Relaxed surfaces of InTa3O9 (P21/m)

Miller indices refer to the conventional cell with roughly a = 5.2 Å, b = 7.5 Å, c = 8.4 Å, beta = 92.2°. A slab's termination, or an adsorbate's site, needn't be the most stable one. Unless it was free, the lattice is the bulk crystal's, which may come from another functional.

A (10-2) slab (8 In, 72 O and 24 Ta atoms), relaxed in r2SCAN:
104
Lattice="7.3931 0 0 0 12.9521 0 0 0 27.4815" pbc="T T F"
O 4.265 4.571 7.47
O 6.825 4.571 7.47
O 1.848 12.723 7.807
O 0.136 1.824 7.945
O 3.561 1.824 7.945
O 5.545 0.2 8.098
In 5.545 2.91 8.142
O 0.331 7.27 8.231
O 3.366 7.27 8.231
O 5.545 8.851 8.178
O 3.889 10.929 8.42
O 7.201 10.929 8.42
Ta 0.047 12.831 8.499
Ta 3.65 12.831 8.499
In 1.848 2.726 8.795
O 1.848 4.835 8.774
Ta 3.719 5.532 8.886
Ta 7.37 5.532 8.886
Ta 3.762 9.051 8.879
Ta 7.327 9.051 8.879
O 1.848 9.303 8.981
O 5.545 6.067 9.572
O 4.154 3.585 9.805
O 6.936 3.585 9.805
O 0.329 0.208 10.256
O 3.368 0.208 10.256
O 4.193 8.696 10.669
O 6.897 8.696 10.669
O 0.334 5.699 11.039
O 3.362 5.699 11.039
O 1.848 3.19 11.083
Ta 3.724 3.628 11.668
Ta 7.366 3.628 11.668
In 5.545 6.485 11.67
O 5.545 12.575 11.743
O 0.475 11.05 11.904
O 3.221 11.05 11.904
O 5.545 4.368 12.032
O 1.848 8.529 12.15
Ta 3.726 0.01 12.254
Ta 7.364 0.01 12.254
O 4.107 1.921 12.301
O 6.983 1.921 12.301
Ta 0.061 9.373 12.438
Ta 3.636 9.373 12.438
In 1.848 6.27 12.464
O 1.848 0.322 12.63
O 5.545 9.804 12.942
O 4.135 7.371 13.094
O 6.955 7.371 13.094
O 0.519 4.451 13.381
O 3.177 4.451 13.381
O 4.216 12.445 14.1
O 6.874 12.445 14.1
O 0.438 9.525 14.388
O 3.258 9.525 14.388
O 1.848 7.091 14.54
O 5.545 3.622 14.852
Ta 3.757 7.523 15.044
Ta 7.332 7.523 15.044
In 5.545 10.626 15.017
O 0.41 2.023 15.18
O 3.287 2.023 15.18
Ta 0.029 3.934 15.228
Ta 3.667 3.934 15.228
O 5.545 8.367 15.332
O 1.848 12.528 15.449
O 4.172 5.846 15.577
O 6.918 5.846 15.577
O 1.848 4.321 15.738
Ta 0.027 0.316 15.813
Ta 3.669 0.316 15.813
In 1.848 10.411 15.811
O 5.545 0.754 16.399
O 4.031 11.197 16.443
O 7.059 11.197 16.443
O 0.496 8.2 16.813
O 3.2 8.2 16.813
O 4.025 3.735 17.226
O 7.064 3.735 17.226
O 0.457 0.359 17.676
O 3.239 0.359 17.676
O 1.848 10.829 17.91
O 5.545 7.593 18.5
Ta 0.066 7.845 18.603
Ta 3.631 7.845 18.603
Ta 0.023 11.364 18.595
Ta 3.674 11.364 18.595
In 5.545 1.218 18.686
O 5.545 12.061 18.708
Ta 3.744 4.065 18.983
Ta 7.346 4.065 18.983
O 0.192 5.967 19.061
O 3.504 5.967 19.061
In 1.848 1.034 19.339
O 1.848 8.045 19.304
O 4.027 9.626 19.25
O 7.062 9.626 19.25
O 1.848 3.743 19.383
O 3.832 2.12 19.536
O 7.257 2.12 19.536
O 5.545 4.173 19.675
O 0.568 12.325 20.011
O 3.129 12.325 20.011

A (102) slab (8 In, 72 O and 24 Ta atoms), relaxed in r2SCAN with the first 46 atoms held:
104
Lattice="7.3931 0 0 0 13.4003 0 0 0 27.121" pbc="T T F"
O 4.207 3.586 11.094
O 6.882 3.586 11.094
O 0.39 13.216 11.349
O 3.307 13.216 11.349
Ta 0.058 1.804 11.556
Ta 3.639 1.804 11.556
In 1.848 11.613 11.69
O 5.545 5.897 11.783
O 5.545 1.203 11.88
Ta 0 5.336 11.978
Ta 3.697 5.336 11.978
O 1.848 9.468 12.076
O 1.848 4.774 12.172
In 5.545 12.458 12.266
Ta 3.754 8.867 12.399
Ta 7.335 8.867 12.399
O 4.086 10.856 12.607
O 7.003 10.856 12.607
O 0.511 7.085 12.861
O 3.186 7.085 12.861
O 5.545 8.51 13.165
O 0.444 1.986 13.34
O 3.252 1.986 13.34
O 4.141 4.653 13.781
O 6.949 4.653 13.781
O 1.848 11.529 13.956
O 4.207 12.954 14.26
O 6.882 12.954 14.26
O 0.39 9.183 14.514
O 3.307 9.183 14.514
Ta 0.058 11.172 14.722
Ta 3.639 11.172 14.722
O 5.545 1.865 14.949
In 1.848 7.581 14.855
O 5.545 10.571 15.045
Ta 0 1.303 15.143
Ta 3.697 1.303 15.143
O 1.848 5.436 15.241
O 1.848 0.742 15.338
In 5.545 8.426 15.431
Ta 3.754 4.835 15.565
Ta 7.335 4.835 15.565
O 4.086 6.824 15.772
O 7.003 6.824 15.772
O 0.511 3.053 16.027
O 3.186 3.053 16.027
O 1.848 5.768 7.615
O 3.871 11.622 7.851
O 7.219 11.622 7.851
O 3.757 7.782 8.069
O 7.333 7.782 8.069
O 5.545 5.51 8.177
O 1.848 9.611 8.2
O 0.122 3.809 8.302
O 3.575 3.809 8.302
O 5.545 9.717 8.348
Ta 0.083 5.945 8.377
Ta 3.614 5.945 8.377
In 1.848 2.599 8.747
O 1.848 0.175 8.786
Ta 0.004 9.695 8.769
Ta 3.692 9.695 8.769
In 5.545 3.107 9.09
Ta 0.006 12.812 9.258
Ta 3.69 12.812 9.258
O 4.092 1.421 9.418
O 6.997 1.421 9.418
O 5.545 12.537 9.957
O 0.555 11.126 10.067
O 3.141 11.126 10.067
O 0.385 6.024 10.167
O 3.312 6.024 10.167
O 4.032 8.848 10.547
O 7.058 8.848 10.547
O 1.848 2.211 10.841
O 5.545 4.428 16.28
O 0.335 11.192 16.574
O 3.361 11.192 16.574
O 4.081 0.615 16.954
O 7.008 0.615 16.954
O 4.252 8.913 17.054
O 6.838 8.913 17.054
O 1.848 7.502 17.164
O 0.396 5.218 17.703
O 3.301 5.218 17.703
Ta 3.703 7.227 17.863
Ta 7.387 7.227 17.863
In 1.848 3.532 18.031
O 5.545 6.464 18.335
In 5.545 4.04 18.374
Ta 3.701 10.344 18.352
Ta 7.389 10.344 18.352
Ta 3.779 0.694 18.744
Ta 7.311 0.694 18.744
O 3.818 2.83 18.819
O 7.271 2.83 18.819
O 1.848 10.322 18.774
O 1.848 1.129 18.944
O 5.545 10.428 18.921
O 0.061 12.257 19.052
O 3.636 12.257 19.052
O 0.174 8.418 19.27
O 3.522 8.418 19.27
O 5.545 0.871 19.506

A (001) slab (4 In, 36 O and 12 Ta atoms), relaxed in r2SCAN:
52
Lattice="5.1263 0 0 0 7.3931 0 0 0 30.9811" pbc="T T F"
O 3.861 3.931 7.601
O 3.861 7.159 7.601
O 1.87 5.545 7.948
O 1.886 1.848 8.057
In 4.938 5.545 8.253
Ta 2.356 0.087 8.632
Ta 2.356 3.609 8.632
O 0.648 4.068 9.634
O 0.648 7.022 9.634
O 3.227 0.281 10.217
O 3.227 3.415 10.217
O 0.223 1.848 11.185
Ta 4.876 3.699 11.344
Ta 4.876 7.391 11.344
O 4.297 5.545 11.503
O 1.376 4.142 12.348
O 1.376 6.948 12.348
O 4.006 0.511 13.125
O 4.006 3.186 13.125
Ta 2.334 3.752 13.869
Ta 2.334 7.338 13.869
O 1.647 1.848 13.981
O 3.08 5.545 14.248
In 4.848 1.848 14.995
O 0.886 4.088 15.259
O 0.886 7.002 15.259
O 3.376 0.391 15.722
O 3.376 3.305 15.722
In 4.541 5.545 15.986
O 1.182 1.848 16.733
O 2.616 5.545 17.001
Ta 1.929 0.055 17.112
Ta 1.929 3.641 17.112
O 0.256 4.207 17.856
O 0.256 6.883 17.856
O 2.887 0.445 18.633
O 2.887 3.251 18.633
O 5.092 1.848 19.478
Ta 4.512 0.002 19.637
Ta 4.512 3.694 19.637
O 4.039 5.545 19.796
O 1.035 3.978 20.764
O 1.035 7.112 20.764
O 3.615 0.371 21.347
O 3.615 3.325 21.347
Ta 1.906 3.784 22.35
Ta 1.906 7.306 22.35
In 4.451 1.848 22.728
O 2.376 5.545 22.924
O 2.392 1.848 23.033
O 0.401 0.235 23.381
O 0.401 3.462 23.381

A (121) slab (8 In, 72 O and 24 Ta atoms), relaxed in r2SCAN:
104
Lattice="9.8883 0 0 4.2745 11.3252 0 0 0 27.0591" pbc="T T F"
O 4.365 8.038 7.002
O 4.418 3.308 7.486
O 7.331 2.375 7.866
O 4.401 10.786 8
O 6.691 8.844 8.421
Ta 4.565 8.96 8.438
O 2.696 0.525 8.723
O 9.843 3.115 8.844
O 9.309 9.802 8.802
Ta 7.859 3.629 8.921
O 6.288 4.91 8.902
In 0.724 1.102 9.012
Ta 4.433 3.952 9.079
O 2.453 4.282 9.115
O 8.93 5.505 9.088
O 12.487 8.964 9.052
In 7.154 6.902 9.336
Ta 7.477 10.299 9.559
Ta 10.954 9.77 9.685
Ta 10.686 4.771 9.784
O 5.097 7.498 9.901
O 7.219 0.23 10.05
O 4.814 2.504 10.224
O 11.23 6.411 10.502
O 5.732 10.278 10.513
O 7.673 3.081 10.736
O 7.881 8.413 10.704
O 4.177 5.128 10.921
O 9.778 1.244 10.981
O 8.472 11.213 11.023
O 10.667 8.93 11.262
Ta 7.886 1.171 11.54
O 10.247 4.005 11.463
O 2.461 2.071 11.559
O 6.871 6.099 11.622
Ta 4.862 6.622 11.596
Ta 4.326 1.579 11.866
O 3.328 7.787 11.96
Ta 11.359 7.259 12.264
In 4.716 10.101 12.275
In 8.303 4.592 12.405
O 9.333 6.661 12.437
O 6.262 1.534 12.489
Ta 7.867 7.9 12.508
Ta 0.914 2.271 12.614
O 12.586 10.94 12.628
O 5.899 8.335 12.716
O 4.347 3.293 13.045
O 8.745 2.427 13.056
O 8.605 9.377 13.301
O 11.743 5.87 13.431
O 0.982 0.541 13.46
O 3.888 0.725 13.629
O 4.76 6.054 13.599
O 11.3 8.543 13.758
O 1.395 3.302 14.015
O 6.885 4.168 14.003
O 4.118 9.585 14.343
Ta 4.828 4.323 14.446
O 7.319 6.98 14.431
O 9.369 5.061 14.571
Ta 12.038 10.02 14.552
O 10.572 11.259 14.622
In 7.327 2.003 14.655
In 5.301 7.819 14.784
Ta 8.546 10.661 14.795
O 6.689 10.133 15.099
Ta 11.304 5.015 15.193
O 8.76 0.495 15.437
O 3.281 4.524 15.5
Ta 7.745 5.424 15.519
Ta 5.154 11.298 15.463
O 5.383 2.59 15.596
O 9.238 8.989 15.797
O 11.433 6.707 16.036
O 1.565 1.467 16.139
O 5.853 5.351 16.078
O 7.958 3.514 16.324
O 12.024 9.507 16.355
O 4.285 7.642 16.546
O 4.401 0.184 16.558
O 10.816 4.091 16.835
O 8.412 6.364 17.01
O 4.919 10.422 17.158
Ta 4.944 1.824 17.275
Ta 8.951 8.15 17.374
Ta 12.428 7.621 17.5
In 12.751 11.018 17.723
O 3.289 2.313 17.945
O 6.701 1.09 17.971
Ta 1.309 2.643 17.98
In 5.018 5.493 18.047
O 7.418 8.956 18.007
Ta 7.771 2.966 18.138
O 9.342 1.685 18.157
O 5.788 3.48 18.215
O 3.046 6.07 18.336
O 10.596 8.117 18.257
Ta 5.451 8.96 18.622
O 13.214 9.076 18.638
O 5.615 7.134 19.059
O 8.3 4.22 19.193
O 1.324 3.286 19.573
O 5.652 9.882 20.057

A (211) slab (10 In, 90 O and 30 Ta atoms), relaxed in r2SCAN with the first 51 atoms held:
130
Lattice="11.0998 0 0 -1.3843 12.2687 0 0 0 26.4315" pbc="T T F"
Ta -0.266 4.495 11.035
O 9.829 6.253 11.072
O 2.771 1.01 11.197
Ta 0.297 9.626 11.35
In 4.42 2.886 11.623
O 3.529 11.316 11.685
O 10.057 0.923 11.831
O 2.6 6.834 11.813
Ta 6.502 9.205 11.836
O 5.336 7.55 11.861
O 9.444 3.603 12.056
O 7.959 10.524 12.073
O -0.557 11.302 12.106
Ta 8.372 1.989 12.186
O 7.3 0.376 12.317
O 4.816 4.946 12.267
O 7.4 5.724 12.299
O 6.686 3.055 12.542
Ta 8.857 7.042 12.537
O 10.023 8.698 12.512
O 1.659 9.413 12.559
In 1.223 1.092 12.75
O 0.73 4.931 12.688
Ta 3.963 6.622 13.023
O 2.873 2.968 13.175
O 5.53 9.994 13.3
Ta 4.525 11.753 13.338
O 4.905 1.242 13.375
O 7.562 8.268 13.5
Ta 6.472 4.615 13.652
In 9.212 10.144 13.926
O 9.705 6.305 13.988
O 8.776 1.823 14.116
Ta 1.577 4.195 14.138
O 3.748 8.181 14.133
O 0.412 2.539 14.164
O 3.035 5.513 14.376
O 5.619 6.291 14.409
O 3.135 10.861 14.358
Ta 2.063 9.247 14.489
O 2.475 0.713 14.602
O 0.991 7.634 14.62
O 9.607 12.204 14.569
Ta 3.933 2.031 14.84
O 5.098 3.687 14.814
O 0.378 10.313 14.845
O 7.835 4.402 14.862
O 5.521 12.189 14.99
In 6.014 8.35 15.052
Ta 10.138 1.611 15.326
O 0.606 4.984 15.603
O 7.723 11.98 6.555
O 9.425 6.34 7.038
O -0.316 9.86 7.003
In -0.585 7.97 7.438
O 5.769 9.963 7.373
O 4.954 3.053 7.595
O 7.674 3.599 7.664
O 6.828 0.979 7.837
Ta 6.525 11.692 7.758
O 1.111 6.969 7.876
O 2.036 3.061 8.111
Ta 8.851 4.957 8.189
In 0.101 11.161 8.437
Ta 3.689 4.022 8.549
O 3.457 5.852 8.622
O 2.879 0.515 8.665
Ta 6.518 2.553 8.844
Ta 4.826 9.137 8.843
O 3.891 11.097 8.863
O 5.665 7.535 8.986
O 10.139 4.112 9.223
O 3.106 8.497 9.197
O 7.846 5.781 9.374
O 7.508 11.684 9.412
O 0.373 0.489 9.473
Ta 1.94 6.943 9.514
Ta 1.772 1.896 9.627
O 5.484 4.143 9.765
O 9.865 10.152 9.939
O 5.186 1.491 10.086
O 1.219 5.298 10.123
O 1.373 10.68 10.108
Ta 2.875 12.023 10.057
O 3.082 3.349 10.217
O 7.778 2.283 10.264
O 0.554 8.103 10.25
O 5.655 9.935 10.342
In 6.146 6.107 10.46
Ta 8.874 11.619 10.692
O 0.683 2.7 11.015
O 7.753 8.018 11.058
Ta -0.409 6.761 15.536
O 7.707 10.219 15.636
O 9.719 8.545 15.727
O 2.687 3.336 15.851
In 4.177 5.009 16.002
Ta 0.292 11.832 15.981
O 9.893 3.304 16.083
O 4.66 1.473 16.454
O 2.55 9.06 16.491
Ta 6.228 11.383 16.495
O 9.023 0.605 16.593
O 9.216 6.037 16.647
O 5.22 9.714 16.596
O 7.207 7.926 16.698
Ta 8.427 4.349 16.973
O 0.489 1.359 17.093
Ta 8.762 9.344 17.138
O 1.58 11.814 17.125
O 3.587 6.488 17.152
O 7.082 2.936 17.27
O 0.456 7.157 17.316
O -1.017 10.777 17.259
In 0.458 3.617 17.433
Ta 5.882 1.65 17.892
O 6.835 0 17.974
O 6.967 5.432 18.022
Ta 3.757 9.078 17.972
In 10.307 0.057 18.12
Ta 1.978 6.553 18.129
O 7.623 10.72 18.132
O 9.616 3.931 18.36
Ta 7.014 7.237 18.391
O 1.622 4.794 18.648
O 8.623 8.232 18.739
O 5.407 8.002 18.789
O 3.58 10.539 18.845
O 2.606 7.895 19.214
O 5.139 2.208 19.356

A (11-1) slab (6 In, 54 O and 18 Ta atoms), relaxed in r2SCAN with the first 33 atoms held:
78
Lattice="8.9965 0 0 -2.7569 9.18 0 0 0 26.118" pbc="T T F"
O 0.856 8.497 10.677
O 7.228 5.341 10.82
Ta 1.72 6.885 10.822
O 5.347 7.749 10.919
O 0.416 3.515 11.042
O 2.69 4.944 11.074
O 1.199 0.482 11.247
Ta 3.038 0.912 11.696
O 4.877 1.343 12.145
O 0.629 6.061 12.318
O 2.903 7.49 12.35
O 6.968 3.255 12.473
Ta 1.599 4.119 12.57
O 5.087 5.664 12.572
O 2.463 2.507 12.715
Ta 4.853 7.826 12.78
O 7.381 0.449 13.032
In -1.408 5.574 12.971
O -2.243 7.656 13.307
O 0.227 8.914 13.342
Ta 6.076 1.825 13.595
O 0.17 3.915 13.847
O 2.641 5.174 13.882
O 4.77 3.2 14.157
In 1.806 7.255 14.218
Ta 4.542 5.003 14.409
O 0.692 1.142 14.474
O 4.307 7.165 14.617
Ta -1.201 8.71 14.619
O 5.183 0.394 14.716
O 6.491 5.339 14.839
O -0.231 6.769 14.871
O 7.274 2.306 15.044
O 3.039 7.763 6.6
O 5.127 1.071 8.055
O 3.111 3.742 8.068
Ta 3.362 8.534 8.1
O 5.171 8.848 8.168
O 5.81 5.748 8.622
O 0.898 1.641 8.74
Ta 4.349 2.599 8.832
O -0.941 3.974 8.789
In 1.238 3.751 9.039
Ta -1.417 5.949 9.105
O -1.398 7.847 9.069
O 0.681 5.91 9.391
O 3.123 7.174 9.492
Ta 0.228 0.184 9.613
O 3.184 1.957 10.04
O 5.55 3.465 9.985
O 7.628 1.367 10.265
In 4.709 5.692 10.452
Ta 7.501 3.143 10.625
Ta 0.037 2.757 15.525
O 2.005 3.095 15.84
O 2.899 0.136 16.081
O -2.201 7.955 16.153
O 4.062 4.981 16.255
O 2.228 7.285 16.279
O -0.398 4.366 16.493
Ta -1.305 6.001 16.5
Ta 4.805 0.511 16.624
In 4.754 7.121 16.795
O 4.69 2.31 16.951
O 6.697 0.065 17.066
O -0.031 1.817 17.188
Ta 3.008 3.401 17.317
O 6.221 5.849 17.555
O -0.145 6.875 17.856
Ta 1.895 6.781 18.024
In -0.681 9.097 18.107
O 2.081 4.881 18.152
O 1.468 8.823 18.316
Ta 7.941 0.808 18.405
O 2.457 2.022 18.374
O 3.591 7.156 18.619
O -2.444 8.894 19.087
O 7.169 1.799 19.592

A (120) slab (8 In, 72 O and 24 Ta atoms), relaxed in r2SCAN with the first 42 atoms held:
104
Lattice="8.2793 0 0 -0.3567 12.6352 0 0 0 28.679" pbc="T T F"
O 6.806 9.195 12.064
O 7.531 11.832 12.236
O 3.884 9.469 12.329
O 1.268 9.977 12.546
O 6.984 2.358 12.785
O 5.147 0.095 12.884
O 4.062 2.695 12.961
O 2.381 0.391 13.097
O 1.446 3.062 13.375
Ta 7.923 3.983 13.41
O 6.119 4.905 13.445
Ta 7.744 10.301 13.41
O 5.185 7.576 13.723
O 3.504 5.272 13.859
O 2.419 7.872 13.936
O 0.582 5.609 14.035
O 5.941 10.625 14.274
O 3.325 11.133 14.491
O 7.958 8.769 14.584
In 4.097 9.108 14.829
O 0.403 11.407 14.756
Ta 5.146 12.304 14.784
Ta 5.325 5.919 14.878
Ta 2.063 6.202 14.94
In 3.29 3.013 14.989
Ta 1.885 12.452 15.034
O 6.984 0.715 15.062
O 7.709 3.352 15.234
O 4.062 0.988 15.327
O 1.446 1.496 15.544
O 6.806 6.512 15.783
O 4.969 4.25 15.881
O 3.884 6.85 15.959
O 2.203 4.545 16.095
Ta 7.923 1.82 16.408
O 1.268 7.216 16.372
Ta 7.744 8.138 16.408
O 5.941 9.06 16.443
O 5.006 11.731 16.721
O 3.325 9.426 16.857
O 2.24 12.026 16.934
O 0.403 9.764 17.033
O 6.143 9.593 7.104
O 5.008 12.16 7.642
O 6.309 2.909 7.856
O 3.488 9.487 7.938
O 2.04 12.331 7.901
O 0.612 9.786 8.032
Ta 5.311 10.446 8.345
O 0.953 3.413 8.411
O 3.889 5.572 8.544
O 3.743 2.978 8.571
In 4.032 0.691 8.661
Ta 1.987 10.619 8.678
Ta 5.468 4.063 8.801
In 3.465 7.606 8.904
O 6.82 5.47 9.01
Ta 2.292 4.253 9.086
O 1.333 5.992 9.454
O 6.788 11.069 9.584
O 5.15 8.639 9.813
O 3.802 11.372 9.944
O 2.226 8.875 10.154
O 6.497 0.952 10.413
Ta 7.937 5.976 10.444
O 1.173 11.484 10.368
Ta 7.754 12.315 10.479
O 5.434 3.553 10.714
O 3.737 1.303 10.828
O 0.892 1.445 10.841
O 2.564 3.84 10.979
O 6.169 6.501 11.327
O 8.144 4.511 11.531
O 3.541 6.933 11.461
O 0.505 7.291 11.649
Ta 5.31 8.219 11.628
Ta 5.529 1.705 11.784
In 3.039 11.436 11.829
Ta 2.257 2.04 11.885
In 4.322 4.954 11.897
Ta 2.05 8.304 11.918
O 6.064 2.146 17.42
O 8.089 0.337 17.598
In 4.184 0.428 17.714
Ta 5.216 3.819 17.71
O 0.633 2.904 17.801
Ta 2.087 4.02 17.926
In 3.24 7.32 17.922
Ta 5.075 9.916 18.004
O 3.556 2.607 18.052
Ta 1.908 10.204 18.128
O 3.797 5.089 18.284
O 7.501 7.566 18.301
O 6.536 4.717 18.645
O 3.688 11.09 18.832
O 4.789 8.311 18.857
O 1.274 5.337 18.982
O 1.971 8.556 18.98
O 6.429 10.642 19.105
Ta 7.662 12.062 19.249
Ta 7.765 6.063 19.326
O 1.083 11.296 19.502
O 7.553 0.568 20.474
O 7.489 6.379 20.989

A (12-1) slab (8 In, 72 O and 24 Ta atoms), relaxed in r2SCAN with the first 42 atoms held:
104
Lattice="9.585 0 0 -4.4098 11.5322 0 0 0 26.2328" pbc="T T F"
O 0.894 0.604 10.766
Ta 8.687 0.308 11.023
Ta 1.69 6 11.111
O -0.214 9.084 11.204
O 6.549 0.041 11.383
O 3.482 5.8 11.448
In 2.02 9.384 11.455
Ta 2.588 1.026 11.698
Ta 5.175 6.793 11.698
In -1.254 4.201 11.941
O -2.717 7.785 11.948
O 8.211 2.012 12.013
O 0.98 4.501 12.192
Ta -0.924 7.585 12.284
O 4.062 8.358 12.34
Ta 6.073 1.745 12.373
O 4.281 1.449 12.63
O 1.214 7.278 12.611
O -1.939 10.926 12.743
O 4.516 11.109 12.896
O 1.474 1.937 13.124
O 6.289 3.512 13.109
O -1.163 5.872 13.337
O 5.292 6.055 13.49
O 3.482 4 13.603
O 2.139 9.703 13.621
Ta 1.69 3.704 13.86
O -0.709 8.623 13.893
Ta 4.277 9.397 13.948
O 6.783 0.948 14.041
O -0.448 3.437 14.22
In 9.017 1.248 14.292
O -3.515 9.196 14.285
Ta 5.175 4.423 14.535
Ta -1.822 10.189 14.535
In 1.333 7.597 14.778
O -0.129 11.181 14.785
O 1.214 5.408 14.85
O 3.567 7.897 15.029
Ta 1.663 10.981 15.121
Ta -0.924 5.141 15.21
O 6.868 4.845 15.467
O 1.677 7.885 6.693
O -0.772 10.789 7.719
O 3.921 8.983 7.794
O 3.532 2.103 8.019
O 0.74 2.983 7.961
O 6.537 2.543 8.078
O 7.352 4.926 8.182
Ta 1.921 8.676 8.215
Ta 8.489 2.727 8.456
In 5.011 0.782 8.573
O -0.071 8.321 8.617
O 1.659 10.532 8.641
O 4.223 4.469 8.828
O -2.505 8.229 8.793
Ta 2.489 3.378 8.852
In -1.234 6.597 8.852
O -3.096 10.476 9.045
Ta 5.227 9.048 9.065
O 8.439 1.052 9.192
Ta -1.242 9.885 9.172
Ta 5.936 4.09 9.357
O 1.638 5.119 9.424
O 4.94 7.397 9.907
O -1.132 3.628 9.988
O 2.096 7.768 10.041
O 3.576 0.075 10.267
O 4.127 10.024 10.37
O 5.741 2.59 10.547
O 2.548 2.685 10.54
O -0.484 6.254 10.807
O 6.31 5.266 10.853
O 1.453 0.183 15.379
O 3.837 10.727 15.426
O 5.215 2.764 15.693
O 2.022 2.859 15.686
O -0.774 6.957 15.862
O 4.187 5.374 15.966
O -0.69 1.821 16.244
O 1.257 9.213 16.191
O -1.587 9.584 16.326
O 6.125 0.33 16.808
Ta 1.827 1.359 16.876
O -0.676 4.398 17.041
Ta 4.595 7.096 17.06
O 6.449 6.506 17.188
Ta -1.874 7.933 17.168
O 3.54 0.98 17.405
Ta 5.274 2.072 17.38
O 5.858 8.753 17.439
In 4.587 10.384 17.381
O 1.694 6.449 17.592
O 3.424 8.66 17.616
In 2.752 4.667 17.659
Ta -0.726 2.723 17.777
Ta 1.432 8.305 18.017
O 0.41 0.523 18.051
O 1.226 2.906 18.155
O 4.231 3.346 18.214
O 7.023 2.466 18.272
O -0.568 7.998 18.439
O 4.125 6.192 18.514
O 1.677 9.096 19.54

A (10-2) slab (6 In, 54 O and 18 Ta atoms), relaxed in r2SCAN with the first 26 atoms held:
78
Lattice="7.3931 0 0 0 12.9521 0 0 0 24.2067" pbc="T T F"
O 4.207 8.513 10.725
O 6.882 8.513 10.725
O 0.39 5.613 11.083
O 3.307 5.613 11.083
O 1.848 3.169 11.318
In 5.545 6.669 11.63
O 5.545 12.643 11.595
Ta 3.754 3.612 11.837
Ta 7.335 3.612 11.837
O 0.444 11.046 11.816
O 3.252 11.046 11.816
O 5.545 4.436 12.025
Ta 0 0 12.103
Ta 3.697 0 12.103
O 1.848 8.516 12.182
O 4.141 1.906 12.391
O 6.949 1.906 12.391
Ta 0.058 9.34 12.369
Ta 3.639 9.34 12.369
O 1.848 0.309 12.611
In 1.848 6.283 12.577
O 5.545 9.783 12.889
O 4.086 7.339 13.124
O 7.003 7.339 13.124
O 0.511 4.439 13.482
O 3.186 4.439 13.482
O 4.269 4.481 7.587
O 6.82 4.481 7.587
O 1.848 12.613 7.704
O 5.545 0.043 8.035
O 0.143 1.751 7.968
O 3.553 1.751 7.968
O 5.545 8.791 8.243
In 5.545 2.864 8.264
O 0.34 7.186 8.288
O 3.357 7.186 8.288
Ta 0.061 12.767 8.429
Ta 3.636 12.767 8.429
O 3.843 10.844 8.494
O 7.247 10.844 8.494
O 1.848 4.733 8.824
Ta 3.755 8.949 8.933
Ta 7.335 8.949 8.933
In 1.848 2.633 8.991
Ta 3.699 5.442 8.995
Ta 7.39 5.442 8.995
O 1.848 9.201 9.123
O 5.545 5.984 9.626
O 4.091 3.468 9.919
O 6.999 3.468 9.919
O 0.405 0.253 10.178
O 3.291 0.253 10.178
O 4.102 12.7 14.028
O 6.988 12.7 14.028
O 0.394 9.484 14.287
O 3.302 9.484 14.287
O 1.848 6.968 14.581
O 5.545 3.751 15.084
Ta 0.003 7.51 15.212
Ta 3.694 7.51 15.212
In 5.545 10.319 15.216
Ta 0.058 4.003 15.274
Ta 3.638 4.003 15.274
O 5.545 8.219 15.383
O 0.146 2.108 15.713
O 3.55 2.108 15.713
Ta 3.757 0.185 15.778
Ta 7.332 0.185 15.778
O 4.036 5.766 15.918
O 7.054 5.766 15.918
In 1.848 10.088 15.943
O 1.848 4.161 15.964
O 3.84 11.201 16.238
O 7.25 11.201 16.238
O 1.848 12.909 16.172
O 5.545 0.339 16.503
O 0.573 8.471 16.619
O 3.124 8.471 16.619

A (10-2) slab (6 In, 54 O and 18 Ta atoms), relaxed in r2SCAN with the first 50 atoms held:
78
Lattice="7.3931 0 0 0 12.9521 0 0 0 24.2067" pbc="T T F"
O 4.269 4.481 6.337
O 6.82 4.481 6.337
O 1.848 12.613 6.454
O 0.143 1.751 6.718
O 3.553 1.751 6.718
O 5.545 0.043 6.785
In 5.545 2.864 7.014
O 0.34 7.186 7.038
O 3.357 7.186 7.038
O 5.545 8.791 6.993
O 3.843 10.844 7.244
O 7.247 10.844 7.244
Ta 0.061 12.767 7.179
Ta 3.636 12.767 7.179
O 1.848 4.733 7.574
In 1.848 2.633 7.741
Ta 3.699 5.442 7.745
Ta 7.39 5.442 7.745
Ta 3.755 8.949 7.683
Ta 7.335 8.949 7.683
O 1.848 9.201 7.873
O 5.545 5.984 8.376
O 4.091 3.468 8.669
O 6.999 3.468 8.669
O 0.405 0.253 8.928
O 3.291 0.253 8.928
O 4.207 8.513 9.475
O 6.882 8.513 9.475
O 0.39 5.613 9.833
O 3.307 5.613 9.833
O 1.848 3.169 10.068
O 5.545 12.643 10.345
In 5.545 6.669 10.38
Ta 3.754 3.612 10.587
Ta 7.335 3.612 10.587
O 0.444 11.046 10.566
O 3.252 11.046 10.566
O 5.545 4.436 10.775
Ta 0 0 10.853
Ta 3.697 0 10.853
O 1.848 8.516 10.932
O 4.141 1.906 11.141
O 6.949 1.906 11.141
Ta 0.058 9.34 11.119
Ta 3.639 9.34 11.119
In 1.848 6.283 11.327
O 1.848 0.309 11.361
O 5.545 9.783 11.639
O 4.086 7.339 11.874
O 7.003 7.339 11.874
O 0.507 4.353 12.344
O 3.19 4.353 12.344
O 4.105 12.68 12.77
O 6.985 12.68 12.77
O 0.397 9.484 13.032
O 3.3 9.484 13.032
O 1.848 6.955 13.321
Ta 0.005 7.499 13.967
Ta 3.692 7.499 13.967
In 5.545 10.296 13.964
O 5.545 3.702 14.087
Ta 0.069 3.968 14.129
Ta 3.627 3.968 14.129
O 5.545 8.201 14.129
Ta 3.757 0.146 14.525
Ta 7.332 0.146 14.525
O 0.202 2.055 14.49
O 3.495 2.055 14.49
O 4.02 5.773 14.69
O 7.069 5.773 14.69
In 1.848 10.094 14.695
O 1.848 4.144 14.855
O 1.848 12.803 14.905
O 3.865 11.172 14.996
O 7.224 11.172 14.996
O 5.545 0.331 15.238
O 0.578 8.469 15.367
O 3.119 8.469 15.367
